Relaxed structures from a DFT study of these cases:
- an In vacancy with added H near the interface of amorphous Al2O3 on bixbyite In2O3(001)
- an In vacancy near the interface of amorphous Al2O3 on bixbyite In2O3(001)

They can include metastable forms and reference structures, such as a clean host or a free molecule. Learned potentials proposed many of the starting structures, and made any amorphous part.

A periodic cell (Al44In47O138, charge +1, net moment 2 μB), relaxed in HSE06:
229
Lattice="10.1571 0 0 0 10.1571 0 0 0 26.5713" pbc="T T T"
O 9.582 3.168 0.012
O 6.513 3.95 0.2
O 1.954 4.507 0.189
O 3.869 9.416 0.351
In 2.662 7.721 0.926
In 0.104 4.928 1.026
In 7.615 7.708 1.143
In 0.219 9.788 1.085
In 7.885 2.647 1.151
In 2.723 2.802 1.182
In 5.331 5.387 1.208
In 5.279 0.522 1.253
O 9.32 1.199 2.113
O 1.185 6.398 2.143
O 6.326 9.058 2.131
O 4.194 4.016 2.237
O 4.005 6.759 2.301
O 1.72 9.125 2.423
O 3.66 1.325 2.531
O 8.776 4.115 2.491
O 6.785 6.298 2.516
O 9.077 8.613 2.49
O 6.499 1.683 2.638
O 1.394 3.606 2.649
In 7.836 0.092 3.321
In 2.654 5.224 3.292
In 5.535 7.729 3.641
In 4.916 2.658 3.737
In 9.998 2.668 3.66
In 0.5 7.736 3.653
In 2.67 0.154 3.963
In 7.818 5.208 4.043
O 4.038 8.726 4.724
O 1.363 1.713 4.832
O 6.454 3.664 4.79
O 8.761 1.267 4.853
O 3.66 4.135 4.907
O 1.758 6.351 4.882
O 9.137 6.79 4.867
O 6.812 9.17 4.859
O 6.369 6.429 5.235
O 1.277 9.119 5.206
O 4.101 1.334 5.27
O 9.225 4.029 5.279
In 0.174 0.518 6.197
In 2.693 2.71 6.22
In 7.78 2.668 6.193
In 5.24 4.885 6.18
In 0.192 5.576 6.232
In 2.725 7.807 6.17
In 7.78 7.774 6.214
In 5.255 9.972 6.173
O 6.346 1.351 7.178
O 4.178 6.471 7.161
O 9.209 9.137 7.152
O 1.297 4.08 7.257
O 6.785 4.107 7.492
O 3.691 9.226 7.528
O 1.712 1.327 7.592
O 9.12 1.702 7.621
O 1.412 6.851 7.619
O 6.462 8.752 7.619
O 4.042 3.674 7.662
O 8.828 6.4 7.718
In 2.777 5.317 8.337
In 7.776 0.166 8.406
In 4.947 7.814 8.729
In 10.074 7.897 8.671
In 0.439 2.727 8.778
In 5.58 2.689 8.763
In 7.738 5.155 9.018
In 2.734 0.249 9.073
O 9.074 3.737 9.753
O 6.572 6.804 9.844
O 1.396 8.862 9.834
O 6.841 1.294 9.928
O 1.998 4.023 9.896
O 3.718 6.423 9.929
O 8.76 9.097 9.925
O 4.013 1.786 9.972
O 6.332 4.064 10.269
O 4.17 9.199 10.263
O 1.256 1.418 10.375
O 9.895 6.652 10.847
In 2.768 7.922 11.216
In 5.234 0.603 11.311
In 7.88 2.803 11.279
In 5.255 5.582 11.286
In 0.129 10.017 11.312
In 7.645 7.882 11.357
In 2.651 2.659 11.502
O 0.698 6.667 11.723
O 6.231 9.182 12.249
O 4.182 4.048 12.266
O 9.21 1.38 12.353
O 6.436 1.842 12.592
O 6.712 6.431 12.609
O 9.058 8.813 12.649
O 1.672 9.113 12.632
O 3.881 6.861 12.675
O 8.588 4.042 12.78
O 3.616 1.311 12.894
O 1.501 3.736 12.893
In 7.659 0.207 13.442
In 2.755 5.254 13.514
In 4.976 2.777 13.851
In 9.994 2.892 13.862
In 0.327 7.8 13.871
In 5.444 7.775 13.952
In 7.851 5.328 14.172
In 2.475 0.117 14.295
O 1.778 6.56 14.91
O 8.837 7.022 14.879
O 6.914 9.006 14.854
O 3.96 4.407 14.955
O 4.098 9.089 14.997
O 1.002 1.55 15.087
O 6.681 3.597 15.105
O 8.619 1.132 15.21
O 5.779 1.3 15.182
O 6.103 6.19 15.262
O 9.319 4.181 15.416
O 0.995 9.112 15.375
Al 7.237 2.043 15.806
Al 7.923 8.12 15.924
Al 4.732 0.214 16.047
Al 10.051 0.26 16.082
Al 5.973 4.755 16.237
O 3.293 1.222 16.254
O 1.633 3.943 16.428
Al 3.202 4.744 16.5
Al 1.688 7.284 16.599
Al 1.845 2.118 16.719
Al 0.047 4.785 16.774
O 9.079 9.076 16.904
O 0.166 6.508 17.216
O 4.689 4.005 17.253
O 6.979 7.647 17.332
O 7.426 4.901 17.384
O 3.033 6.233 17.431
O 0.576 1.116 17.544
O 5.605 10.026 17.511
O 7.322 2.102 17.568
O 1.433 8.526 17.912
Al 9.825 8.129 18.289
Al 7.988 3.526 18.42
O 9.77 3.978 18.388
Al 7.416 6.339 18.376
Al 5.837 8.474 18.434
O 2.402 2.837 18.499
Al 6.524 0.875 18.716
Al 4.137 3.166 18.692
O 4.163 8.199 18.871
O 5.893 6.463 19.215
Al 2.552 8.73 19.234
Al 0.714 0.7 19.277
Al 3.839 6.423 19.313
O 4.983 1.775 19.421
O 8.744 6.97 19.39
Al 1.069 3.576 19.486
O 6.814 9.419 19.545
O 9.728 9.495 19.598
O 6.873 3.891 19.713
O 4.167 4.577 19.729
O 2.407 0.242 19.757
O 7.686 1.432 20.052
O 2.208 7.211 20.054
O 0.257 2.16 20.203
O 1.797 4.702 20.633
Al 5.896 5.268 20.616
Al 8.214 9.849 20.648
Al 3.928 0.969 20.807
Al 6.49 2.549 20.943
O 4.388 6.366 21.191
Al 8.5 6.821 21.211
Al 1.564 6.307 21.423
O 3.079 2.408 21.521
Al 3.609 4.195 21.507
Al 9.305 2.266 21.646
O 7.265 5.707 21.665
O 5.543 1.204 21.764
O 5.429 3.923 21.794
O 7.844 8.396 21.778
O 3.728 9.483 21.781
O 10.005 6.176 21.919
O 9.16 0.524 22.029
O 7.78 2.971 22.099
Al 4.008 7.722 22.232
O 0.208 3.387 22.567
O 2.355 7.302 22.723
Al 1.883 2.793 22.927
O 1.475 0.927 22.959
Al 6.915 4.212 23.099
O 2.792 4.447 23.069
Al 2.926 10.138 23.208
Al 9.958 4.986 23.345
Al 6.927 8.312 23.349
Al 10.15 0.042 23.411
Al 5.713 1.177 23.507
O 5.219 7.749 23.525
O 0.124 8.537 23.943
O 6.889 10.02 24.003
O 4.089 0.902 24.138
O 8.43 4.709 24.112
O 6.162 2.722 24.183
O 6.122 5.392 24.155
O 7.96 7.405 24.422
O 0.888 5.84 24.478
Al 1.757 7.621 24.472
O 2.522 9.27 24.626
O 1.679 3.002 24.693
O 9.479 1.006 24.795
Al 4.854 6.337 24.919
Al 2.416 4.77 25.025
Al 7.51 5.829 25.217
O 3.148 6.757 25.342
Al 7.918 0.319 25.401
Al 9.467 7.77 25.398
O 4.212 4.585 25.54
Al 0.455 2.174 25.621
Al 5.32 3.21 25.65
Al 3.213 0.409 25.757
O 6.07 6.714 26.289
O 0.896 8.032 26.318
O 8.627 9.125 26.334
O 4.227 1.944 26.447
O 6.935 1.141 26.537
O 8.812 6.325 26.512
O 1.579 1.08 26.564

A periodic cell (Al44In47O138, charge +2, net moment 3 μB), relaxed in HSE06:
229
Lattice="10.1571 0 0 0 10.1571 0 0 0 26.5713" pbc="T T T"
O 9.663 3.188 0.011
O 6.676 4.076 0.114
O 2.106 4.521 0.145
O 3.887 9.341 0.351
In 0.199 4.931 0.999
In 2.627 7.73 1.007
In 0.218 9.789 1.077
In 7.96 2.693 1.179
In 2.764 2.777 1.173
In 5.338 5.401 1.194
In 7.645 7.709 1.178
In 5.264 0.485 1.303
O 9.33 1.211 2.089
O 1.212 6.4 2.14
O 6.35 9.066 2.137
O 4.258 3.987 2.2
O 4.014 6.744 2.315
O 1.716 9.138 2.431
O 3.675 1.31 2.548
O 8.834 4.141 2.494
O 6.789 6.294 2.512
O 9.1 8.626 2.494
O 6.529 1.695 2.597
O 1.427 3.616 2.601
In 7.859 0.107 3.338
In 2.691 5.215 3.305
In 4.949 2.655 3.747
In 10.037 2.69 3.672
In 0.511 7.738 3.678
In 5.557 7.725 3.665
In 2.684 0.157 3.993
In 7.842 5.213 4.049
O 4.053 8.726 4.721
O 8.792 1.282 4.842
O 1.388 1.727 4.828
O 6.485 3.663 4.782
O 3.69 4.129 4.888
O 1.774 6.353 4.873
O 9.152 6.795 4.866
O 6.83 9.173 4.856
O 6.393 6.429 5.234
O 1.294 9.125 5.21
O 4.125 1.337 5.271
O 9.253 4.036 5.276
In 0.194 0.525 6.209
In 2.718 2.714 6.234
In 7.805 2.676 6.204
In 5.264 4.887 6.188
In 0.208 5.58 6.247
In 2.744 7.806 6.181
In 7.8 7.777 6.229
In 5.274 9.976 6.188
O 6.369 1.357 7.174
O 4.195 6.473 7.156
O 9.228 9.142 7.15
O 1.321 4.082 7.256
O 6.808 4.114 7.488
O 3.706 9.23 7.525
O 1.732 1.329 7.587
O 9.141 1.707 7.618
O 1.427 6.854 7.617
O 6.476 8.757 7.617
O 4.067 3.679 7.651
O 8.845 6.403 7.713
In 2.797 5.319 8.344
In 7.793 0.17 8.414
In 4.963 7.817 8.737
In 10.089 7.9 8.68
In 0.456 2.731 8.787
In 5.597 2.691 8.769
In 7.752 5.161 9.026
In 2.747 0.252 9.079
O 9.085 3.739 9.75
O 6.587 6.809 9.836
O 1.41 8.867 9.836
O 6.853 1.298 9.925
O 2.015 4.023 9.899
O 3.733 6.426 9.927
O 8.772 9.101 9.924
O 4.023 1.793 9.968
O 6.343 4.068 10.267
O 4.18 9.202 10.26
O 1.266 1.42 10.372
O 9.905 6.656 10.831
In 2.776 7.927 11.22
In 5.243 0.607 11.313
In 7.892 2.808 11.284
In 5.264 5.583 11.29
In 0.137 10.021 11.317
In 7.653 7.885 11.358
In 2.657 2.658 11.51
O 0.707 6.669 11.708
O 6.238 9.184 12.245
O 4.188 4.049 12.271
O 9.218 1.382 12.353
O 6.445 1.843 12.59
O 6.72 6.431 12.602
O 9.066 8.815 12.648
O 1.673 9.113 12.64
O 3.886 6.865 12.672
O 8.602 4.047 12.781
O 3.625 1.308 12.892
O 1.515 3.727 12.911
In 7.665 0.211 13.444
In 2.763 5.256 13.514
In 4.983 2.776 13.847
In 9.997 2.889 13.87
In 0.326 7.79 13.866
In 5.446 7.785 13.946
In 7.855 5.329 14.173
In 2.478 0.112 14.298
O 1.769 6.544 14.908
O 8.836 7.026 14.878
O 6.911 9.015 14.851
O 3.993 4.452 14.966
O 4.097 9.094 15.001
O 1 1.522 15.085
O 6.674 3.603 15.091
O 8.62 1.135 15.212
O 5.778 1.307 15.186
O 6.119 6.215 15.255
O 9.312 4.175 15.424
O 1.015 9.068 15.41
Al 7.238 2.054 15.804
Al 7.905 8.113 15.922
Al 4.729 0.223 16.048
Al 10.048 0.247 16.088
Al 5.926 4.763 16.198
O 3.291 1.232 16.26
O 1.63 3.946 16.423
Al 3.182 4.779 16.492
Al 1.655 7.342 16.571
Al 1.837 2.119 16.718
Al 0.044 4.799 16.769
O 9.063 9.073 16.902
O 0.154 6.524 17.215
O 4.662 4.027 17.254
O 6.955 7.663 17.337
O 7.386 4.907 17.366
O 3.013 6.264 17.433
O 0.562 1.121 17.542
O 5.587 10.037 17.521
O 7.309 2.113 17.57
O 1.404 8.545 17.929
Al 9.801 8.123 18.289
Al 7.964 3.55 18.405
O 9.751 3.992 18.385
Al 7.375 6.338 18.362
Al 5.815 8.487 18.442
O 2.377 2.835 18.506
Al 6.513 0.885 18.712
Al 4.111 3.175 18.677
O 4.142 8.214 18.896
O 5.863 6.473 19.221
Al 2.525 8.736 19.241
Al 0.693 0.703 19.272
Al 3.808 6.428 19.287
O 4.972 1.8 19.424
O 8.704 6.953 19.393
Al 1.04 3.575 19.48
O 6.795 9.431 19.555
O 9.707 9.498 19.601
O 6.862 3.923 19.717
O 4.134 4.582 19.725
O 2.387 0.251 19.762
O 7.674 1.445 20.056
O 2.178 7.21 20.056
O 0.234 2.162 20.211
Al 5.855 5.276 20.613
Al 8.203 9.856 20.638
O 1.762 4.69 20.65
Al 3.893 0.975 20.79
Al 6.459 2.558 20.922
O 4.354 6.357 21.196
Al 8.45 6.8 21.204
Al 1.505 6.302 21.409
O 3.047 2.403 21.529
Al 3.567 4.2 21.493
Al 9.256 2.275 21.632
O 5.516 1.195 21.743
O 7.177 5.742 21.73
O 5.388 3.922 21.793
O 7.858 8.397 21.776
O 3.695 9.482 21.777
O 9.946 6.148 21.924
O 9.127 0.535 22.04
O 7.744 3.007 22.08
Al 3.953 7.728 22.187
O 0.163 3.37 22.603
O 2.303 7.298 22.705
Al 1.852 2.78 22.918
O 1.457 0.905 22.994
Al 6.822 4.209 23.093
O 2.78 4.436 23.073
Al 2.907 10.116 23.215
Al 6.972 8.323 23.332
Al 10.115 0.039 23.411
Al 9.872 4.968 23.356
Al 5.697 1.146 23.471
O 5.227 7.812 23.474
O 0.07 8.531 23.962
O 6.894 10.016 24.008
O 6.185 2.679 24.143
O 8.318 4.71 24.119
O 4.094 0.852 24.156
O 5.918 5.312 24.274
O 0.838 5.808 24.478
O 7.874 7.34 24.46
Al 1.72 7.571 24.461
O 2.545 9.195 24.622
O 1.702 2.986 24.69
O 9.473 1.016 24.809
Al 2.442 4.762 24.927
Al 4.918 6.649 24.852
O 3.187 6.609 25.204
Al 7.432 5.718 25.339
Al 7.897 0.375 25.398
Al 9.408 7.752 25.398
Al 0.489 2.152 25.607
O 4.289 4.313 25.574
Al 3.229 0.342 25.759
Al 5.559 2.962 25.751
O 6.02 6.78 26.307
O 0.893 7.985 26.306
O 8.585 9.158 26.337
O 6.872 1.337 26.432
O 4.272 1.856 26.494
O 8.794 6.318 26.539
O 1.607 1.045 26.55

A periodic cell (Al44HIn47O138, charge -2), relaxed in r2SCAN:
230
Lattice="10.1571 0 0 0 10.1571 0 0 0 26.5713" pbc="T T T"
O 6.551 4.012 0.122
O 1.943 4.495 0.175
O 3.875 9.409 0.326
In 2.651 7.714 0.933
In 0.101 4.926 1.048
In 7.881 2.665 1.149
In 0.212 9.791 1.081
In 2.717 2.796 1.198
In 5.325 5.399 1.213
In 7.606 7.714 1.155
In 5.268 0.528 1.265
O 9.316 1.213 2.083
O 1.202 6.41 2.118
O 6.315 9.068 2.129
O 4.211 3.999 2.212
O 4.006 6.762 2.303
O 1.733 9.131 2.401
O 3.657 1.322 2.528
O 8.762 4.124 2.469
O 6.78 6.296 2.505
O 9.083 8.627 2.459
O 6.501 1.708 2.62
O 1.376 3.623 2.638
In 7.839 0.103 3.343
In 2.669 5.221 3.323
In 10 2.662 3.692
In 0.504 7.739 3.66
In 5.53 7.729 3.677
In 4.932 2.667 3.773
In 2.682 0.139 3.994
In 7.81 5.211 4.06
O 4.021 8.707 4.744
O 8.768 1.265 4.85
O 1.382 1.696 4.816
O 6.476 3.661 4.816
O 9.121 6.801 4.781
O 6.808 9.164 4.846
O 3.686 4.13 4.888
O 1.755 6.357 4.864
O 9.238 4.03 5.237
O 6.343 6.426 5.226
O 1.275 9.103 5.199
O 4.122 1.315 5.26
In 0.195 0.489 6.244
In 2.716 2.698 6.245
In 0.183 5.582 6.238
In 2.699 7.772 6.237
In 7.788 7.764 6.235
In 5.266 9.97 6.223
In 7.826 2.714 6.27
In 5.266 4.885 6.264
O 6.377 1.371 7.169
O 1.305 4.051 7.158
O 4.13 6.434 7.195
O 9.224 9.095 7.175
O 8.765 6.338 7.529
O 3.678 9.213 7.537
O 1.761 1.283 7.583
O 9.188 1.703 7.593
O 4.09 3.644 7.635
O 6.845 4.153 7.565
O 1.375 6.819 7.644
O 6.449 8.761 7.617
In 7.809 0.197 8.41
In 2.72 5.221 8.454
In 5.633 2.735 8.81
In 0.544 2.754 8.829
In 4.907 7.796 8.753
In 9.978 7.762 8.798
In 2.728 0.206 9.123
In 7.905 5.234 9.174
O 9.009 3.526 9.686
O 6.445 6.831 9.822
O 6.831 1.294 9.935
O 1.897 4.01 9.895
O 1.379 8.768 9.881
O 8.767 9.27 9.941
O 4.063 1.756 9.95
O 3.674 6.404 9.97
O 6.391 4.085 10.332
O 9.228 6.51 10.338
O 4.138 9.169 10.306
O 1.303 1.341 10.383
In 5.257 0.562 11.305
In 7.913 2.773 11.29
In 5.289 5.626 11.273
In 2.725 7.85 11.27
In 7.779 7.78 11.26
In 0.15 10 11.301
In 2.666 2.737 11.368
H 0.525 6.059 11.692
O 4.205 4.067 12.222
O 6.319 9.139 12.212
O 1.203 6.444 12.298
O 9.258 1.354 12.395
O 6.49 1.818 12.608
O 6.793 6.398 12.617
O 3.983 6.898 12.71
O 9.12 8.768 12.657
O 1.707 9.165 12.682
O 8.717 4.032 12.768
O 3.689 1.308 12.853
O 1.664 3.513 13.079
In 7.721 0.163 13.404
In 2.757 5.256 13.399
In 4.993 2.785 13.785
In 0.401 7.761 13.817
In 10.044 2.818 13.883
In 5.524 7.798 13.886
In 7.92 5.313 14.142
In 2.553 0.129 14.253
O 4.137 4.553 14.912
O 8.954 6.981 14.909
O 6.974 9.016 14.859
O 6.713 3.624 15.047
O 4.15 9.114 15.01
O 1.056 1.419 15.129
O 8.671 1.127 15.223
O 5.802 1.335 15.196
O 2.073 6.301 15.228
O 6.245 6.3 15.289
O 9.348 4.132 15.453
O 1.119 8.92 15.464
Al 7.281 2.074 15.766
Al 7.926 8.046 15.905
Al 4.764 0.245 16.054
Al 10.098 0.197 16.094
Al 5.832 4.784 16.071
O 3.348 1.252 16.347
Al 3.094 5.018 16.313
O 1.675 3.929 16.456
Al 1.695 7.401 16.631
Al 1.877 2.119 16.751
Al 0.098 4.806 16.764
O 9.097 9.039 16.894
O 4.606 4.116 17.204
O 7.369 4.915 17.336
O 0.196 6.531 17.267
O 6.991 7.693 17.369
O 5.616 10.036 17.526
O 0.574 1.107 17.555
O 7.333 2.116 17.55
O 3.048 6.31 17.577
O 1.407 8.585 18.007
Al 7.37 6.325 18.347
Al 9.806 8.109 18.309
Al 7.968 3.578 18.356
O 9.763 4.002 18.384
Al 5.83 8.495 18.459
O 2.376 2.803 18.551
Al 4.101 3.22 18.601
Al 6.53 0.902 18.698
O 4.167 8.257 18.967
O 5.871 6.487 19.229
Al 0.697 0.696 19.278
Al 3.821 6.431 19.284
Al 2.545 8.752 19.307
O 4.987 1.838 19.404
O 8.704 6.951 19.398
Al 1.046 3.581 19.477
O 6.789 9.448 19.577
O 9.693 9.499 19.624
O 6.888 3.921 19.702
O 4.159 4.577 19.727
O 2.392 0.273 19.801
O 7.686 1.449 20.058
O 2.186 7.24 20.12
O 0.238 2.161 20.209
O 1.771 4.705 20.639
Al 5.871 5.268 20.599
Al 8.187 9.857 20.659
Al 3.912 1 20.775
Al 6.464 2.564 20.908
O 4.363 6.343 21.214
Al 8.469 6.812 21.206
Al 1.538 6.302 21.449
O 3.07 2.419 21.538
Al 3.591 4.214 21.489
Al 9.262 2.271 21.618
O 5.528 1.206 21.743
O 7.229 5.709 21.682
O 5.411 3.921 21.785
O 7.824 8.39 21.787
O 3.717 9.478 21.778
O 9.971 6.17 21.934
O 9.12 0.533 22.044
O 7.748 2.98 22.09
Al 3.98 7.719 22.224
O 0.175 3.38 22.569
O 2.332 7.302 22.753
O 1.452 0.922 22.941
Al 1.86 2.796 22.906
Al 6.882 4.224 23.078
O 2.764 4.467 23.06
Al 2.908 10.139 23.194
Al 10.127 0.044 23.404
Al 9.919 4.974 23.353
Al 6.907 8.294 23.353
Al 5.701 1.175 23.486
O 5.188 7.755 23.53
O 0.087 8.534 23.931
O 6.873 10.015 23.997
O 4.078 0.898 24.124
O 8.395 4.686 24.12
O 6.088 5.393 24.145
O 6.141 2.721 24.164
O 7.929 7.368 24.421
O 0.856 5.828 24.483
Al 1.728 7.631 24.49
O 2.494 9.282 24.621
O 1.679 2.988 24.677
O 9.468 1.009 24.793
Al 4.829 6.347 24.914
Al 2.399 4.763 25.015
Al 7.469 5.781 25.253
O 3.125 6.761 25.347
Al 7.901 0.328 25.396
Al 9.43 7.754 25.39
O 4.192 4.581 25.523
Al 0.451 2.174 25.616
Al 5.315 3.218 25.637
Al 3.211 0.414 25.748
O 6.037 6.73 26.279
O 0.872 8.022 26.291
O 8.596 9.121 26.311
O 4.225 1.951 26.433
O 6.915 1.171 26.514
O 8.79 6.316 26.515
O 1.579 1.08 26.551
O 9.573 3.183 26.552

A periodic cell (Al44HIn47O138, charge -1, net moment 1 μB), relaxed in r2SCAN:
230
Lattice="10.1571 0 0 0 10.1571 0 0 0 26.5713" pbc="T T T"
O 6.565 4.014 0.121
O 1.957 4.512 0.185
O 3.88 9.414 0.326
In 2.655 7.719 0.921
In 0.102 4.934 1.033
In 7.887 2.668 1.144
In 7.601 7.716 1.144
In 0.212 9.795 1.074
In 2.718 2.797 1.187
In 5.315 5.397 1.189
In 5.273 0.532 1.257
O 9.317 1.214 2.1
O 1.196 6.413 2.114
O 6.313 9.07 2.129
O 4.212 4.001 2.209
O 4.001 6.763 2.295
O 1.728 9.131 2.4
O 3.657 1.321 2.526
O 8.764 4.126 2.471
O 6.769 6.297 2.498
O 9.076 8.631 2.458
O 6.506 1.71 2.624
O 1.38 3.619 2.637
In 7.835 0.102 3.334
In 2.663 5.224 3.299
In 0.495 7.739 3.643
In 9.995 2.667 3.679
In 5.515 7.728 3.656
In 4.926 2.664 3.755
In 2.672 0.135 3.979
In 7.796 5.213 4.044
O 4.011 8.704 4.743
O 1.367 1.691 4.811
O 6.458 3.662 4.824
O 9.11 6.803 4.777
O 6.794 9.173 4.844
O 8.759 1.26 4.873
O 3.676 4.13 4.877
O 1.744 6.349 4.854
O 9.217 4.025 5.238
O 6.328 6.427 5.221
O 1.258 9.1 5.197
O 4.117 1.313 5.256
In 0.175 0.491 6.23
In 2.713 2.695 6.209
In 7.804 2.698 6.242
In 5.239 4.888 6.239
In 0.171 5.579 6.209
In 2.681 7.765 6.216
In 7.767 7.78 6.206
In 5.245 9.958 6.213
O 1.294 4.04 7.134
O 6.366 1.358 7.178
O 4.109 6.428 7.189
O 9.193 9.125 7.175
O 8.735 6.352 7.505
O 3.653 9.201 7.535
O 1.758 1.253 7.551
O 4.073 3.643 7.629
O 6.834 4.13 7.569
O 1.345 6.808 7.629
O 6.422 8.748 7.623
O 9.155 1.757 7.665
In 7.774 0.179 8.416
In 2.697 5.224 8.441
In 0.593 2.697 8.751
In 5.591 2.711 8.793
In 4.853 7.8 8.758
In 9.96 7.77 8.772
In 2.692 0.16 9.12
In 7.756 5.311 9.093
O 6.391 6.849 9.845
O 6.837 1.328 9.95
O 4.044 1.724 9.932
O 9.176 3.72 9.868
O 1.844 3.989 9.861
O 1.337 8.753 9.869
O 8.73 9.244 9.941
O 3.647 6.386 9.96
O 1.265 1.335 10.348
O 6.404 4.088 10.308
O 9.118 6.494 10.265
O 4.085 9.147 10.329
H 9.713 4.301 10.444
In 5.193 0.539 11.333
In 2.652 2.722 11.332
In 7.799 2.75 11.341
In 5.253 5.622 11.293
In 2.651 7.796 11.301
In 7.75 7.789 11.29
In 0.123 9.997 11.304
O 4.154 4.05 12.175
O 6.293 9.139 12.224
O 9.188 1.357 12.366
O 1.303 6.494 12.383
O 6.407 1.805 12.636
O 6.802 6.378 12.624
O 4.048 6.893 12.691
O 9.096 8.769 12.66
O 1.682 9.239 12.652
O 8.671 4.01 12.762
O 3.631 1.328 12.851
O 1.526 3.53 12.965
In 7.689 0.146 13.417
In 2.704 5.284 13.377
In 4.925 2.787 13.834
In 0.408 7.731 13.791
In 9.979 2.775 13.917
In 5.508 7.778 13.931
In 7.913 5.322 14.16
In 2.533 0.112 14.266
O 3.94 4.393 14.837
O 8.936 6.995 14.916
O 6.967 8.995 14.878
O 4.138 9.101 15.013
O 1.053 1.443 15.128
O 6.717 3.607 15.083
O 8.67 1.134 15.207
O 5.788 1.307 15.198
O 6.149 6.216 15.284
O 2.118 6.308 15.274
O 9.361 4.174 15.429
O 1.101 8.927 15.445
Al 7.258 2.042 15.779
Al 7.978 8.091 15.932
Al 4.753 0.223 16.07
Al 10.124 0.203 16.101
Al 5.974 4.759 16.211
O 3.337 1.235 16.341
Al 3.095 5.01 16.296
O 1.659 3.932 16.478
Al 1.711 7.388 16.651
Al 1.887 2.134 16.764
Al 0.102 4.817 16.774
O 9.114 9.075 16.923
O 4.628 4.111 17.171
O 0.189 6.545 17.273
O 7.432 4.904 17.375
O 7.025 7.661 17.355
O 5.628 10.006 17.527
O 0.588 1.119 17.561
O 7.336 2.108 17.553
O 3.048 6.276 17.607
O 1.436 8.593 18
Al 9.838 8.127 18.331
Al 8.008 3.536 18.4
O 9.783 4.001 18.395
Al 7.437 6.331 18.378
Al 5.855 8.458 18.468
O 2.403 2.809 18.552
Al 4.127 3.226 18.595
Al 6.532 0.884 18.703
O 4.184 8.239 18.97
O 5.924 6.5 19.236
Al 0.72 0.712 19.288
Al 3.807 6.423 19.296
Al 2.57 8.762 19.309
O 5 1.834 19.392
O 8.751 6.969 19.422
Al 1.078 3.591 19.484
O 6.82 9.434 19.569
O 9.724 9.512 19.634
O 6.905 3.923 19.708
O 4.193 4.579 19.718
O 2.416 0.284 19.797
O 7.697 1.453 20.043
O 2.186 7.257 20.123
O 0.26 2.176 20.218
O 1.805 4.719 20.642
Al 5.893 5.277 20.6
Al 8.209 9.865 20.66
Al 3.928 1.01 20.774
Al 6.487 2.568 20.912
O 4.371 6.344 21.206
Al 8.491 6.824 21.228
O 3.089 2.428 21.539
Al 3.615 4.223 21.495
Al 1.55 6.313 21.454
Al 9.297 2.283 21.64
O 5.547 1.21 21.738
O 7.248 5.717 21.687
O 5.433 3.927 21.786
O 7.842 8.402 21.794
O 3.732 9.483 21.774
O 9.99 6.172 21.947
O 9.137 0.544 22.044
O 7.774 2.986 22.089
Al 3.995 7.724 22.221
O 0.206 3.391 22.583
O 2.35 7.305 22.755
O 1.466 0.93 22.944
Al 1.891 2.802 22.919
Al 6.9 4.229 23.078
O 2.796 4.468 23.074
Al 2.92 10.141 23.19
Al 10.142 0.047 23.404
Al 9.937 4.98 23.364
Al 6.92 8.302 23.355
Al 5.711 1.178 23.483
O 5.202 7.757 23.526
O 0.1 8.536 23.93
O 6.882 10.02 23.998
O 4.088 0.904 24.12
O 8.41 4.688 24.124
O 6.099 5.393 24.148
O 6.156 2.724 24.162
O 7.941 7.37 24.421
O 0.872 5.835 24.492
Al 1.741 7.635 24.487
O 2.505 9.286 24.619
O 1.701 2.993 24.691
O 9.479 1.012 24.793
Al 4.845 6.361 24.908
Al 2.418 4.774 25.023
Al 7.481 5.784 25.251
O 3.138 6.768 25.348
Al 7.91 0.333 25.393
Al 9.44 7.758 25.387
O 4.21 4.593 25.548
Al 0.462 2.176 25.613
Al 5.33 3.222 25.633
Al 3.22 0.417 25.744
O 6.05 6.741 26.278
O 0.879 8.031 26.293
O 8.605 9.126 26.311
O 4.236 1.955 26.432
O 6.927 1.172 26.519
O 8.799 6.32 26.516
O 1.585 1.082 26.555
O 9.586 3.18 26.558
